Relaxed structures from a DFT study of As on Si's site next to interstitial H in SiO2 (P3221)

They can include metastable forms and reference structures, such as a clean host or a free molecule. Learned potentials proposed many of the starting structures, and made any amorphous part.

A periodic cell (AsHO96Si47, charge -1, net moment 1 μB), relaxed in HSE06:
145
Lattice="-12.2981 4.2602 0 -2.4596 -12.7805 0 7.3788 4.2602 10.8321" pbc="T T T"
Si -3.62 -6.281 0
As -1.371 -2.422 0.045
Si -6.007 -1.953 0.019
Si -8.57 2.242 0.025
H -1.069 -3.873 0.527
O -4.658 -10.279 0.632
O -12.052 -6.075 0.623
O -9.506 -1.724 0.603
O -12.072 2.431 0.592
O -2.184 -6.075 0.677
O -7.115 -6.019 0.657
O -4.573 -1.678 0.683
O -7.125 2.496 0.69
O -2.211 -11.089 1.12
O -9.576 -6.774 1.117
O -4.654 -6.751 1.139
O -11.971 -2.385 1.118
O -4.656 1.749 1.127
O -7.052 -2.452 1.15
O -9.595 1.763 1.165
O -2.119 -2.106 1.741
Si -3.654 -10.806 1.778
Si -11.023 -6.533 1.775
Si -6.095 -6.515 1.804
Si -1.118 -6.508 1.802
Si -8.521 -2.236 1.771
Si -11.082 2.002 1.768
Si -6.087 1.99 1.813
Si -3.683 -2.076 1.982
O -11.52 -7.903 2.449
O -6.595 -7.903 2.444
O -1.542 -7.935 2.425
O -9.054 -3.624 2.393
O 0.783 -3.629 2.503
O -4.259 -3.51 2.468
O -6.604 0.618 2.476
O -1.768 0.657 2.483
O -3.497 -9.642 2.892
O -10.916 -5.393 2.911
O 1.323 -1.113 2.917
O -6.008 -5.402 2.966
O -1.081 -5.414 2.986
O -8.471 -1.144 2.957
O -5.978 3.1 2.979
O -3.867 -0.955 3.144
Si -2.544 -8.527 3.544
Si -7.531 -8.512 3.607
Si -9.97 -4.262 3.56
Si -0.146 -4.273 3.641
Si -5.1 -4.239 3.615
Si -7.537 -0.017 3.626
Si -2.697 0.044 3.646
Si -10.017 4.245 3.583
O -3.454 -7.334 4.127
O -8.491 -7.368 4.199
O -10.916 -3.144 4.225
O -6.071 -3.184 4.343
O -8.475 1.11 4.284
O 1.375 1.135 4.253
O -3.501 1.262 4.309
O -1.074 -3.177 4.356
O -9.02 -4.876 4.709
O -4.073 -4.852 4.696
O -1.741 -0.655 4.746
O -9.079 3.61 4.732
O -1.682 -9.152 4.755
O 0.808 -4.919 4.775
O -6.624 -0.657 4.789
O -4.152 3.714 4.808
Si -3.544 -6.24 5.308
Si -8.535 -6.261 5.374
Si 1.317 -6.305 5.404
Si -1.178 -1.992 5.433
Si -8.554 2.254 5.415
Si 1.294 2.252 5.411
Si -6.098 -2.021 5.457
Si -3.615 2.349 5.471
O -7.076 -6.07 6.023
O -2.106 -6.015 5.994
O -9.525 -1.831 6.049
O -4.634 -1.774 6.076
O 0.27 -1.695 6.085
O -7.104 2.501 6.069
O 2.73 2.506 6.081
O -2.172 2.595 6.135
O -4.562 -6.76 6.426
O -7.113 6.031 6.496
O 0.31 -6.804 6.561
O -7.072 -2.492 6.647
O -2.165 -2.467 6.617
O 2.73 -2.469 6.578
O -4.636 1.773 6.577
O 0.272 1.754 6.555
Si -6.005 -6.595 7.115
Si -1.145 -6.521 7.186
Si -3.629 -2.253 7.241
Si 1.283 -2.211 7.23
Si -6.087 2.016 7.226
Si -1.156 2.019 7.242
Si 3.772 2.015 7.218
Si -8.551 -2.294 7.251
O -3.904 4.699 7.634
O -1.709 -7.876 7.845
O -1.697 0.628 7.848
O 3.265 0.618 7.848
O 3.256 -7.924 7.908
O -4.12 -3.64 7.881
O 0.775 -3.598 7.865
O -6.61 0.64 7.879
O -5.895 -5.497 8.29
O -1.077 -5.386 8.329
O 3.781 -5.379 8.357
O -3.576 -1.123 8.392
O 1.378 -1.102 8.4
O -5.956 3.148 8.357
O -1.026 3.084 8.441
O 3.853 3.111 8.382
Si -4.921 4.305 8.839
Si -5.069 -4.322 8.997
Si -0.153 -4.257 9.006
Si -7.548 -0.02 9.015
Si -2.621 0.009 9.018
Si 2.351 0.02 9.031
Si -0.121 4.268 9.044
Si 2.345 -8.566 9.101
O -5.665 5.664 9.17
O 1.354 -7.381 9.628
O -6.032 -3.199 9.637
O -1.092 -3.124 9.657
O 3.828 -3.146 9.685
O -3.536 1.153 9.672
O 1.456 1.172 9.706
O -1.075 5.379 9.703
O -6.621 -0.696 10.146
O -4.047 3.686 10.063
O -4.139 -4.905 10.179
O 0.761 -4.893 10.167
O -1.676 -0.623 10.163
O 3.289 -0.634 10.168
O 0.854 3.678 10.182
O 5.673 3.655 10.3
Si 1.279 -6.287 10.798
Si -6.121 -2.083 10.796
Si -1.175 -2.006 10.814
Si -3.584 2.329 10.777

A periodic cell (AsHO96Si47, charge -2), relaxed in HSE06:
145
Lattice="-12.2981 4.2602 0 -2.4596 -12.7805 0 7.3788 4.2602 10.8321" pbc="T T T"
Si -8.608 -6.286 0.02
Si -5.949 -10.476 0.065
Si -1.198 -2.035 0.073
O -12.305 -6.103 0.534
O -9.603 -1.765 0.629
O -7.026 2.494 0.619
O -4.503 -10.266 0.713
O -2.25 -5.958 0.681
O -4.682 -1.754 0.701
O -12.061 2.377 0.741
O -7.205 -6.036 0.774
O -4.703 -6.756 1.097
O -9.741 -6.73 1.058
O -12.056 -2.541 1.075
O -7.14 -2.53 1.108
O -9.513 1.927 1.141
O -2.239 -2.502 1.209
O -4.566 1.827 1.178
Si -11.244 -6.477 1.654
O -2.167 -11.378 1.824
Si -6.119 -6.567 1.827
Si -1.195 -6.542 1.754
Si -8.58 -2.263 1.772
Si -10.955 2.008 1.838
Si -6.042 1.997 1.783
Si -3.693 -2.305 1.854
Si -3.627 -10.843 1.985
O -6.596 -7.972 2.447
O -1.742 -7.881 2.444
O -4.209 -3.726 2.406
O -9.09 -3.638 2.416
O -6.554 0.598 2.401
O -11.595 -7.838 2.455
O -11.325 0.562 2.47
O -2.127 0.729 2.503
O -11.061 -5.313 2.806
O -0.991 -5.416 2.902
O -8.441 -1.141 2.925
O -6.005 -5.505 3.035
O 1.351 -1.175 3.032
O -6.018 3.079 2.982
O -3.671 -9.62 3.079
O -3.652 -1.28 3.098
Si -10.046 -4.307 3.532
Si -7.495 -8.604 3.625
Si -2.634 -8.529 3.622
Si -5.086 -4.323 3.623
Si -0.044 -4.303 3.57
Si -7.47 -0.028 3.575
Si -10.031 4.281 3.601
Si -2.756 -0.08 3.708
O -6.027 -3.179 4.236
O -0.972 -3.13 4.158
O -8.38 -7.479 4.345
O -3.498 -7.359 4.314
O -10.853 -3.143 4.3
O -8.393 1.103 4.251
O 1.392 1.071 4.44
O -9.098 -5.01 4.631
O -3.701 0.904 4.563
O -1.634 -9.146 4.735
O -6.512 -0.666 4.698
O -1.606 -0.654 4.68
O -4.06 3.515 4.714
O -9.002 3.628 4.676
O -4.114 -4.882 4.776
O 0.807 -4.931 4.789
Si -1.094 -2.031 5.335
Si -8.509 -6.281 5.41
Si -6.059 -2.05 5.397
Si -8.484 2.279 5.354
Si 1.322 -6.298 5.465
Si -3.611 -6.247 5.467
Si -3.609 2.198 5.508
Si 1.343 2.299 5.457
O 0.346 -1.784 6.02
O -7.02 2.581 5.962
O -2.17 -5.992 6.133
O -7.086 -5.935 6.08
O -4.617 -1.889 6.069
O -2.121 2.455 6.063
O 2.803 2.591 6.084
O -9.598 -1.73 6.227
O -2.119 -2.546 6.436
O -7.158 -2.495 6.467
O 2.815 -2.45 6.537
O -4.661 -6.782 6.566
O 0.264 -6.835 6.555
O -7.055 6.061 6.593
O 0.364 1.892 6.672
O -4.589 1.924 6.75
Si -3.559 -2.417 7.187
Si 1.357 -2.233 7.189
Si -6.119 2.094 7.209
Si 3.799 2.074 7.24
Si -1.144 -6.511 7.257
Si -6.082 -6.443 7.254
Si -8.485 -2.212 7.308
Si -1.122 2.038 7.256
O -3.811 -3.918 7.704
O -6.704 0.705 7.729
O -1.698 -7.872 7.913
O 0.858 -3.593 7.889
O -1.583 0.638 7.879
O 3.268 0.694 7.876
O -4.224 4.967 7.872
O -8.968 -3.609 7.956
O -3.354 -1.226 8.269
O 1.404 -1.077 8.317
O -5.915 -5.356 8.406
O -0.944 -5.413 8.412
O -6.143 3.211 8.37
O -1.134 3.167 8.41
O 3.888 3.181 8.407
O 3.976 -5.371 8.469
Si -4.934 -4.134 8.941
O -5.559 -2.672 8.852
Si -2.546 -0.055 8.975
Si -7.462 0.13 9.048
Si 2.313 0.054 9.005
Si -5.13 4.285 9.016
Si 2.375 -8.485 9.092
Si -0.045 -4.248 9.059
Si -0.187 4.295 9.062
O 3.765 -3.016 9.581
O -3.508 1.068 9.625
O 1.37 1.195 9.636
O 1.447 -7.346 9.736
O -1.014 -3.147 9.712
O -6.059 5.379 9.739
O -1.118 5.418 9.714
O -3.914 -4.79 10.065
O -4.167 3.57 10.093
O 0.918 -4.845 10.208
O -1.615 -0.629 10.157
O 3.194 -0.561 10.202
O 0.755 3.66 10.21
O -6.424 0.076 10.254
O 5.713 3.618 10.258
H -5.815 -0.637 10.526
As -6.435 -2.936 10.684
Si 3.709 -1.97 10.804
Si -3.652 2.2 10.763
Si 1.269 2.271 10.831
Si -1.118 6.627 10.795
